Relaxed surfaces of ReMoW6Si16 (Pmma)

Miller indices refer to the conventional cell with roughly a = 7.8 Å, b = 4.5 Å, c = 18.1 Å. A slab's termination, or an adsorbate's site, needn't be the most stable one. Unless it was free, the lattice is the bulk crystal's, which may come from another functional.

A (001) slab (2 Mo, 2 Re, 32 Si and 12 W atoms), relaxed in r2SCAN:
48
Lattice="4.5355 0 0 0 7.7872 0 0 0 30.6726" pbc="T T F"
Si 0 4.561 7.345
Si 0 7.12 7.345
Si 2.268 0.713 7.361
Si 2.268 3.181 7.361
Mo 2.268 5.84 7.483
Re 0 1.947 7.592
Si 2.268 4.554 9.619
Si 2.268 7.127 9.619
Si 0 0.658 9.652
W 2.268 1.947 9.699
Si 0 3.235 9.652
W 0 5.84 9.667
Si 2.268 0.653 11.922
W 0 1.947 11.943
Si 2.268 3.241 11.922
Si 0 4.55 11.923
W 2.268 5.84 11.936
Si 0 7.131 11.923
Si 0 0.656 14.198
W 2.268 1.947 14.206
Si 0 3.237 14.198
Si 2.268 4.549 14.197
W 0 5.84 14.202
Si 2.268 7.131 14.197
Si 2.268 0.656 16.476
W 0 1.947 16.471
Si 2.268 3.238 16.476
Si 0 4.55 16.475
W 2.268 5.84 16.467
Si 0 7.131 16.475
Si 0 0.656 18.75
W 2.268 1.947 18.737
Si 0 3.238 18.75
W 0 5.84 18.73
Si 2.268 4.547 18.751
Si 2.268 7.134 18.751
W 0 1.947 21.006
Si 0 4.552 21.02
W 2.268 5.84 20.974
Si 0 7.129 21.02
Si 2.268 0.66 21.053
Si 2.268 3.234 21.053
Re 0 5.84 23.081
Mo 2.268 1.947 23.19
Si 0 0.667 23.327
Si 0 3.227 23.327
Si 2.268 4.606 23.311
Si 2.268 7.075 23.311

A (001) slab with H added as an adsorbate (1 H, 4 Mo, 4 Re, 64 Si and 24 W atoms), relaxed in r2SCAN with the first 72 atoms held:
97
Lattice="4.5355 7.7872 0 -4.5355 7.7872 0 0 0 30.6726" pbc="T T F"
Si 0 4.561 6.095
Si 0 7.12 6.095
Si -2.268 8.5 6.111
Si 2.268 8.5 6.111
Si -2.268 10.968 6.111
Si 2.268 10.968 6.111
Si 0 12.348 6.095
Si 0 14.907 6.095
Mo -2.268 5.84 6.233
Mo 2.268 5.84 6.233
Re 0 1.947 6.342
Re 0 9.734 6.342
Si 0 0.658 8.402
Si 0 3.235 8.402
Si -2.268 4.554 8.369
Si 2.268 4.554 8.369
W 0 5.84 8.417
Si -2.268 7.127 8.369
Si 2.268 7.127 8.369
Si 0 8.445 8.402
W -2.268 9.734 8.449
W 2.268 9.734 8.449
Si 0 11.023 8.402
W 0 13.628 8.417
W 0 1.947 10.693
Si 0 4.55 10.673
W -2.268 5.84 10.686
W 2.268 5.84 10.686
Si 0 7.131 10.673
Si -2.268 8.44 10.672
Si 2.268 8.44 10.672
W 0 9.734 10.693
Si -2.268 11.028 10.672
Si 2.268 11.028 10.672
Si 0 12.337 10.673
Si 0 14.919 10.673
Si 0 0.656 12.948
Si 0 3.237 12.948
Si -2.268 4.549 12.947
Si 2.268 4.549 12.947
Si -2.268 7.131 12.947
Si 2.268 7.131 12.947
Si 0 8.443 12.948
Si 0 11.025 12.948
W 0 5.84 12.952
W -2.268 9.734 12.956
W 2.268 9.734 12.956
W 0 13.628 12.952
W 0 1.947 15.221
Si 0 4.55 15.225
W -2.268 5.84 15.217
W 2.268 5.84 15.217
Si 0 7.131 15.225
Si -2.268 8.443 15.226
Si 2.268 8.443 15.226
W 0 9.734 15.221
Si -2.268 11.025 15.226
Si 2.268 11.025 15.226
Si 0 12.337 15.225
Si 0 14.918 15.225
Si 0 0.656 17.5
Si 0 3.238 17.5
Si -2.268 4.547 17.501
Si 2.268 4.547 17.501
W 0 5.84 17.48
Si -2.268 7.134 17.501
Si 2.268 7.134 17.501
Si 0 8.443 17.5
W -2.268 9.734 17.487
W 2.268 9.734 17.487
Si 0 11.025 17.5
W 0 13.628 17.48
W -2.246 5.84 19.737
W 2.246 5.84 19.737
W 0 1.941 19.75
Si 0 4.536 19.768
Si 0 7.143 19.768
Si -2.268 8.447 19.805
Si 2.268 8.447 19.805
W 0 9.739 19.75
Si -2.268 11.02 19.806
Si 2.268 11.02 19.806
Si 0 12.339 19.766
Si 0 14.915 19.767
Re 0 13.625 21.82
Re 0 5.837 21.882
Mo -2.268 9.732 21.947
Mo 2.268 9.732 21.947
Si 0 0.66 22.067
Si 0 3.229 22.065
Si -2.29 4.6 22.064
Si 2.29 4.6 22.064
Si -2.29 7.077 22.065
Si 2.29 7.077 22.065
Si 0 8.447 22.064
Si 0 11.017 22.067
H 0 5.838 23.573

A (001) slab with H added as an adsorbate (1 H, 4 Mo, 4 Re, 64 Si and 24 W atoms), relaxed in r2SCAN with the first 72 atoms held:
97
Lattice="4.5355 7.7872 0 -4.5355 7.7872 0 0 0 30.6726" pbc="T T F"
Si 0 4.561 6.095
Si 0 7.12 6.095
Si -2.268 8.5 6.111
Si 2.268 8.5 6.111
Si -2.268 10.968 6.111
Si 2.268 10.968 6.111
Si 0 12.348 6.095
Si 0 14.907 6.095
Mo -2.268 5.84 6.233
Mo 2.268 5.84 6.233
Re 0 1.947 6.342
Re 0 9.734 6.342
Si 0 0.658 8.402
Si 0 3.235 8.402
Si -2.268 4.554 8.369
Si 2.268 4.554 8.369
W 0 5.84 8.417
Si -2.268 7.127 8.369
Si 2.268 7.127 8.369
Si 0 8.445 8.402
W -2.268 9.734 8.449
W 2.268 9.734 8.449
Si 0 11.023 8.402
W 0 13.628 8.417
W 0 1.947 10.693
Si 0 4.55 10.673
W -2.268 5.84 10.686
W 2.268 5.84 10.686
Si 0 7.131 10.673
Si -2.268 8.44 10.672
Si 2.268 8.44 10.672
W 0 9.734 10.693
Si -2.268 11.028 10.672
Si 2.268 11.028 10.672
Si 0 12.337 10.673
Si 0 14.919 10.673
Si 0 0.656 12.948
Si 0 3.237 12.948
Si -2.268 4.549 12.947
Si 2.268 4.549 12.947
Si -2.268 7.131 12.947
Si 2.268 7.131 12.947
Si 0 8.443 12.948
Si 0 11.025 12.948
W 0 5.84 12.952
W -2.268 9.734 12.956
W 2.268 9.734 12.956
W 0 13.628 12.952
W 0 1.947 15.221
Si 0 4.55 15.225
W -2.268 5.84 15.217
W 2.268 5.84 15.217
Si 0 7.131 15.225
Si -2.268 8.443 15.226
Si 2.268 8.443 15.226
W 0 9.734 15.221
Si -2.268 11.025 15.226
Si 2.268 11.025 15.226
Si 0 12.337 15.225
Si 0 14.918 15.225
Si 0 0.656 17.5
Si 0 3.238 17.5
Si -2.268 4.547 17.501
Si 2.268 4.547 17.501
W 0 5.84 17.48
Si -2.268 7.134 17.501
Si 2.268 7.134 17.501
Si 0 8.443 17.5
W -2.268 9.734 17.487
W 2.268 9.734 17.487
Si 0 11.025 17.5
W 0 13.628 17.48
W -2.268 5.835 19.72
W 2.268 5.845 19.72
W 0.003 1.946 19.766
Si 0 4.552 19.773
Si 0 7.128 19.773
Si -2.268 8.434 19.798
Si 2.268 8.445 19.798
W -0.003 9.733 19.766
Si -2.268 11.033 19.797
Si 2.268 11.022 19.798
Si 0 12.339 19.773
Si 0 14.915 19.773
Re 0 5.838 21.837
Re 0 13.626 21.837
Mo 2.268 9.732 21.937
Mo -2.268 9.732 21.971
Si -0.003 0.669 22.081
Si -0.003 3.222 22.082
Si -2.268 4.607 22.062
Si 2.268 4.586 22.054
Si -2.268 7.091 22.055
Si 2.268 7.072 22.062
Si 0.003 8.456 22.081
Si 0.003 11.009 22.082
H -2.268 9.726 23.712

A (001) slab with Cl added as an adsorbate (1 Cl, 4 Mo, 4 Re, 64 Si and 24 W atoms), relaxed in r2SCAN with the first 72 atoms held:
97
Lattice="4.5355 7.7872 0 -4.5355 7.7872 0 0 0 30.6726" pbc="T T F"
Si 0 4.561 6.095
Si 0 7.12 6.095
Si -2.268 8.5 6.111
Si 2.268 8.5 6.111
Si -2.268 10.968 6.111
Si 2.268 10.968 6.111
Si 0 12.348 6.095
Si 0 14.907 6.095
Mo -2.268 5.84 6.233
Mo 2.268 5.84 6.233
Re 0 1.947 6.342
Re 0 9.734 6.342
Si 0 0.658 8.402
Si 0 3.235 8.402
Si -2.268 4.554 8.369
Si 2.268 4.554 8.369
W 0 5.84 8.417
Si -2.268 7.127 8.369
Si 2.268 7.127 8.369
Si 0 8.445 8.402
W -2.268 9.734 8.449
W 2.268 9.734 8.449
Si 0 11.023 8.402
W 0 13.628 8.417
W 0 1.947 10.693
Si 0 4.55 10.673
W -2.268 5.84 10.686
W 2.268 5.84 10.686
Si 0 7.131 10.673
Si -2.268 8.44 10.672
Si 2.268 8.44 10.672
W 0 9.734 10.693
Si -2.268 11.028 10.672
Si 2.268 11.028 10.672
Si 0 12.337 10.673
Si 0 14.919 10.673
Si 0 0.656 12.948
Si 0 3.237 12.948
Si -2.268 4.549 12.947
Si 2.268 4.549 12.947
Si -2.268 7.131 12.947
Si 2.268 7.131 12.947
Si 0 8.443 12.948
Si 0 11.025 12.948
W 0 5.84 12.952
W -2.268 9.734 12.956
W 2.268 9.734 12.956
W 0 13.628 12.952
W 0 1.947 15.221
Si 0 4.55 15.225
W -2.268 5.84 15.217
W 2.268 5.84 15.217
Si 0 7.131 15.225
Si -2.268 8.443 15.226
Si 2.268 8.443 15.226
W 0 9.734 15.221
Si -2.268 11.025 15.226
Si 2.268 11.025 15.226
Si 0 12.337 15.225
Si 0 14.918 15.225
Si 0 0.656 17.5
Si 0 3.238 17.5
Si -2.268 4.547 17.501
Si 2.268 4.547 17.501
W 0 5.84 17.48
Si -2.268 7.134 17.501
Si 2.268 7.134 17.501
Si 0 8.443 17.5
W -2.268 9.734 17.487
W 2.268 9.734 17.487
Si 0 11.025 17.5
W 0 13.628 17.48
W -2.244 5.841 19.735
W 2.244 5.841 19.735
W 0 1.946 19.756
Si 0 4.548 19.779
Si 0 7.133 19.779
Si -2.268 8.449 19.802
Si 2.268 8.449 19.802
W 0 9.735 19.756
Si -2.268 11.019 19.802
Si 2.268 11.019 19.802
Si 0 12.34 19.761
Si 0 14.915 19.762
Re 0 13.627 21.818
Re 0 5.84 21.9
Si -2.307 4.599 22.049
Si 2.307 4.599 22.049
Si -2.307 7.082 22.049
Si 2.307 7.082 22.049
Mo -2.268 9.734 21.951
Mo 2.268 9.734 21.951
Si 0 0.663 22.066
Si 0 3.217 22.058
Si 0 8.463 22.058
Si 0 11.017 22.066
Cl 0 5.838 24.352

A (001) slab with Cl added as an adsorbate (1 Cl, 4 Mo, 4 Re, 64 Si and 24 W atoms), relaxed in r2SCAN with the first 72 atoms held:
97
Lattice="4.5355 7.7872 0 -4.5355 7.7872 0 0 0 30.6726" pbc="T T F"
Si 0 4.561 6.095
Si 0 7.12 6.095
Si -2.268 8.5 6.111
Si 2.268 8.5 6.111
Si -2.268 10.968 6.111
Si 2.268 10.968 6.111
Si 0 12.348 6.095
Si 0 14.907 6.095
Mo -2.268 5.84 6.233
Mo 2.268 5.84 6.233
Re 0 1.947 6.342
Re 0 9.734 6.342
Si 0 0.658 8.402
Si 0 3.235 8.402
Si -2.268 4.554 8.369
Si 2.268 4.554 8.369
W 0 5.84 8.417
Si -2.268 7.127 8.369
Si 2.268 7.127 8.369
Si 0 8.445 8.402
W -2.268 9.734 8.449
W 2.268 9.734 8.449
Si 0 11.023 8.402
W 0 13.628 8.417
W 0 1.947 10.693
Si 0 4.55 10.673
W -2.268 5.84 10.686
W 2.268 5.84 10.686
Si 0 7.131 10.673
Si -2.268 8.44 10.672
Si 2.268 8.44 10.672
W 0 9.734 10.693
Si -2.268 11.028 10.672
Si 2.268 11.028 10.672
Si 0 12.337 10.673
Si 0 14.919 10.673
Si 0 0.656 12.948
Si 0 3.237 12.948
Si -2.268 4.549 12.947
Si 2.268 4.549 12.947
Si -2.268 7.131 12.947
Si 2.268 7.131 12.947
Si 0 8.443 12.948
Si 0 11.025 12.948
W 0 5.84 12.952
W -2.268 9.734 12.956
W 2.268 9.734 12.956
W 0 13.628 12.952
W 0 1.947 15.221
Si 0 4.55 15.225
W -2.268 5.84 15.217
W 2.268 5.84 15.217
Si 0 7.131 15.225
Si -2.268 8.443 15.226
Si 2.268 8.443 15.226
W 0 9.734 15.221
Si -2.268 11.025 15.226
Si 2.268 11.025 15.226
Si 0 12.337 15.225
Si 0 14.918 15.225
Si 0 0.656 17.5
Si 0 3.238 17.5
Si -2.268 4.547 17.501
Si 2.268 4.547 17.501
W 0 5.84 17.48
Si -2.268 7.134 17.501
Si 2.268 7.134 17.501
Si 0 8.443 17.5
W -2.268 9.734 17.487
W 2.268 9.734 17.487
Si 0 11.025 17.5
W 0 13.628 17.48
W -2.267 5.841 19.727
W 2.269 5.839 19.727
W -0.014 1.947 19.768
Si 0.001 4.556 19.763
Si 0 7.125 19.763
Si -2.267 8.447 19.794
Si 2.269 8.448 19.812
W 0.015 9.734 19.768
Si -2.267 11.02 19.794
Si 2.269 11.02 19.812
Si 0 12.343 19.763
Si 0.001 14.912 19.763
Re 0.001 5.84 21.832
Re 0.001 13.627 21.832
Mo -2.266 9.734 21.932
Si -2.267 4.613 22.046
Si 2.269 7.067 22.046
Si 0.036 0.656 22.053
Si 0.036 3.237 22.053
Si 2.27 4.611 22.07
Si -2.266 7.069 22.07
Si -0.032 8.444 22.053
Mo 2.269 9.733 22.067
Si -0.032 11.023 22.053
Cl 2.282 9.729 24.469

A (001) slab (4 Mo, 4 Re, 64 Si and 24 W atoms), relaxed in HSE06+D4 with the first 72 atoms held:
96
Lattice="4.5355 7.7872 0 -4.5355 7.7872 0 0 0 30.6726" pbc="T T F"
Si 0 4.561 6.095
Si 0 7.12 6.095
Si -2.268 8.5 6.111
Si 2.268 8.5 6.111
Si -2.268 10.968 6.111
Si 2.268 10.968 6.111
Si 0 12.348 6.095
Si 0 14.907 6.095
Mo -2.268 5.84 6.233
Mo 2.268 5.84 6.233
Re 0 1.947 6.342
Re 0 9.734 6.342
Si 0 0.658 8.402
Si 0 3.235 8.402
Si -2.268 4.554 8.369
Si 2.268 4.554 8.369
W 0 5.84 8.417
Si -2.268 7.127 8.369
Si 2.268 7.127 8.369
Si 0 8.445 8.402
W -2.268 9.734 8.449
W 2.268 9.734 8.449
Si 0 11.023 8.402
W 0 13.628 8.417
W 0 1.947 10.693
Si 0 4.55 10.673
W -2.268 5.84 10.686
W 2.268 5.84 10.686
Si 0 7.131 10.673
Si -2.268 8.44 10.672
Si 2.268 8.44 10.672
W 0 9.734 10.693
Si -2.268 11.028 10.672
Si 2.268 11.028 10.672
Si 0 12.337 10.673
Si 0 14.919 10.673
Si 0 0.656 12.948
Si 0 3.237 12.948
Si -2.268 4.549 12.947
Si 2.268 4.549 12.947
Si -2.268 7.131 12.947
Si 2.268 7.131 12.947
Si 0 8.443 12.948
Si 0 11.025 12.948
W 0 5.84 12.952
W -2.268 9.734 12.956
W 2.268 9.734 12.956
W 0 13.628 12.952
W 0 1.947 15.221
Si 0 4.55 15.225
W -2.268 5.84 15.217
W 2.268 5.84 15.217
Si 0 7.131 15.225
Si -2.268 8.443 15.226
Si 2.268 8.443 15.226
W 0 9.734 15.221
Si -2.268 11.025 15.226
Si 2.268 11.025 15.226
Si 0 12.337 15.225
Si 0 14.918 15.225
Si 0 0.656 17.5
Si 0 3.238 17.5
Si -2.268 4.547 17.501
Si 2.268 4.547 17.501
W 0 5.84 17.48
Si -2.268 7.134 17.501
Si 2.268 7.134 17.501
Si 0 8.443 17.5
W -2.268 9.734 17.487
W 2.268 9.734 17.487
Si 0 11.025 17.5
W 0 13.628 17.48
W 0 1.947 19.73
Si 0 4.557 19.737
W -2.268 5.84 19.693
W 2.268 5.84 19.693
Si 0 7.124 19.737
W 0 9.734 19.73
Si 0 12.344 19.737
Si 0 14.911 19.737
Si -2.268 8.448 19.763
Si 2.268 8.448 19.763
Si -2.268 11.02 19.763
Si 2.268 11.02 19.763
Re 0 5.84 21.784
Re 0 13.628 21.784
Mo -2.268 9.734 21.88
Mo 2.268 9.734 21.88
Si 0 0.668 22.01
Si 0 3.226 22.01
Si -2.268 4.606 21.996
Si 2.268 4.606 21.996
Si -2.268 7.075 21.996
Si 2.268 7.075 21.996
Si 0 8.455 22.01
Si 0 11.013 22.01

A (001) slab with H added as an adsorbate (1 H, 4 Mo, 4 Re, 64 Si and 24 W atoms), relaxed in HSE06+D4 with the first 72 atoms held:
97
Lattice="4.5355 7.7872 0 -4.5355 7.7872 0 0 0 30.6726" pbc="T T F"
Si 0 4.561 6.095
Si 0 7.12 6.095
Si -2.268 8.5 6.111
Si 2.268 8.5 6.111
Si -2.268 10.968 6.111
Si 2.268 10.968 6.111
Si 0 12.348 6.095
Si 0 14.907 6.095
Mo -2.268 5.84 6.233
Mo 2.268 5.84 6.233
Re 0 1.947 6.342
Re 0 9.734 6.342
Si 0 0.658 8.402
Si 0 3.235 8.402
Si -2.268 4.554 8.369
Si 2.268 4.554 8.369
W 0 5.84 8.417
Si -2.268 7.127 8.369
Si 2.268 7.127 8.369
Si 0 8.445 8.402
W -2.268 9.734 8.449
W 2.268 9.734 8.449
Si 0 11.023 8.402
W 0 13.628 8.417
W 0 1.947 10.693
Si 0 4.55 10.673
W -2.268 5.84 10.686
W 2.268 5.84 10.686
Si 0 7.131 10.673
Si -2.268 8.44 10.672
Si 2.268 8.44 10.672
W 0 9.734 10.693
Si -2.268 11.028 10.672
Si 2.268 11.028 10.672
Si 0 12.337 10.673
Si 0 14.919 10.673
Si 0 0.656 12.948
Si 0 3.237 12.948
Si -2.268 4.549 12.947
Si 2.268 4.549 12.947
Si -2.268 7.131 12.947
Si 2.268 7.131 12.947
Si 0 8.443 12.948
Si 0 11.025 12.948
W 0 5.84 12.952
W -2.268 9.734 12.956
W 2.268 9.734 12.956
W 0 13.628 12.952
W 0 1.947 15.221
Si 0 4.55 15.225
W -2.268 5.84 15.217
W 2.268 5.84 15.217
Si 0 7.131 15.225
Si -2.268 8.443 15.226
Si 2.268 8.443 15.226
W 0 9.734 15.221
Si -2.268 11.025 15.226
Si 2.268 11.025 15.226
Si 0 12.337 15.225
Si 0 14.918 15.225
Si 0 0.656 17.5
Si 0 3.238 17.5
Si -2.268 4.547 17.501
Si 2.268 4.547 17.501
W 0 5.84 17.48
Si -2.268 7.134 17.501
Si 2.268 7.134 17.501
Si 0 8.443 17.5
W -2.268 9.734 17.487
W 2.268 9.734 17.487
Si 0 11.025 17.5
W 0 13.628 17.48
W 0 1.94 19.721
Si 0 4.538 19.734
W -2.245 5.84 19.703
W 2.245 5.84 19.703
Si 0 7.142 19.735
W 0 9.74 19.721
Si 0 12.343 19.735
Si 0 14.912 19.735
Si -2.268 8.448 19.768
Si 2.268 8.448 19.768
Si -2.268 11.019 19.769
Si 2.268 11.019 19.769
Re 0 5.839 21.822
Re 0 13.626 21.77
Mo -2.268 9.733 21.889
Mo 2.268 9.733 21.889
Si 0 0.665 22.002
Si 0 3.23 22.002
Si -2.289 4.607 22.006
Si 2.289 4.607 22.006
Si -2.289 7.072 22.006
Si 2.289 7.072 22.006
Si 0 8.449 22.003
Si 0 11.014 22.002
H 0 5.839 23.51

A (001) slab with Cl added as an adsorbate (1 Cl, 4 Mo, 4 Re, 64 Si and 24 W atoms), relaxed in HSE06+D4 with the first 72 atoms held:
97
Lattice="4.5355 7.7872 0 -4.5355 7.7872 0 0 0 30.6726" pbc="T T F"
Si 0 4.561 6.095
Si 0 7.12 6.095
Si -2.268 8.5 6.111
Si 2.268 8.5 6.111
Si -2.268 10.968 6.111
Si 2.268 10.968 6.111
Si 0 12.348 6.095
Si 0 14.907 6.095
Mo -2.268 5.84 6.233
Mo 2.268 5.84 6.233
Re 0 1.947 6.342
Re 0 9.734 6.342
Si 0 0.658 8.402
Si 0 3.235 8.402
Si -2.268 4.554 8.369
Si 2.268 4.554 8.369
W 0 5.84 8.417
Si -2.268 7.127 8.369
Si 2.268 7.127 8.369
Si 0 8.445 8.402
W -2.268 9.734 8.449
W 2.268 9.734 8.449
Si 0 11.023 8.402
W 0 13.628 8.417
W 0 1.947 10.693
Si 0 4.55 10.673
W -2.268 5.84 10.686
W 2.268 5.84 10.686
Si 0 7.131 10.673
Si -2.268 8.44 10.672
Si 2.268 8.44 10.672
W 0 9.734 10.693
Si -2.268 11.028 10.672
Si 2.268 11.028 10.672
Si 0 12.337 10.673
Si 0 14.919 10.673
Si 0 0.656 12.948
Si 0 3.237 12.948
Si -2.268 4.549 12.947
Si 2.268 4.549 12.947
Si -2.268 7.131 12.947
Si 2.268 7.131 12.947
Si 0 8.443 12.948
Si 0 11.025 12.948
W 0 5.84 12.952
W -2.268 9.734 12.956
W 2.268 9.734 12.956
W 0 13.628 12.952
W 0 1.947 15.221
Si 0 4.55 15.225
W -2.268 5.84 15.217
W 2.268 5.84 15.217
Si 0 7.131 15.225
Si -2.268 8.443 15.226
Si 2.268 8.443 15.226
W 0 9.734 15.221
Si -2.268 11.025 15.226
Si 2.268 11.025 15.226
Si 0 12.337 15.225
Si 0 14.918 15.225
Si 0 0.656 17.5
Si 0 3.238 17.5
Si -2.268 4.547 17.501
Si 2.268 4.547 17.501
W 0 5.84 17.48
Si -2.268 7.134 17.501
Si 2.268 7.134 17.501
Si 0 8.443 17.5
W -2.268 9.734 17.487
W 2.268 9.734 17.487
Si 0 11.025 17.5
W 0 13.628 17.48
W 0 1.944 19.726
Si 0 4.548 19.74
W -2.244 5.84 19.7
W 2.244 5.84 19.7
Si 0 7.133 19.74
W 0 9.736 19.726
Si 0 12.344 19.73
Si 0 14.911 19.73
Si -2.267 8.451 19.767
Si 2.267 8.451 19.767
Si -2.268 11.017 19.767
Si 2.268 11.017 19.767
Re 0 5.84 21.826
Re 0 13.627 21.767
Mo -2.268 9.734 21.896
Mo 2.268 9.734 21.896
Si 0 0.662 21.998
Si 0 3.229 21.996
Si -2.302 4.602 21.993
Si 2.302 4.602 21.993
Si -2.302 7.079 21.993
Si 2.302 7.079 21.993
Si 0 8.452 21.996
Si 0 11.018 21.998
Cl 0 5.839 24.266
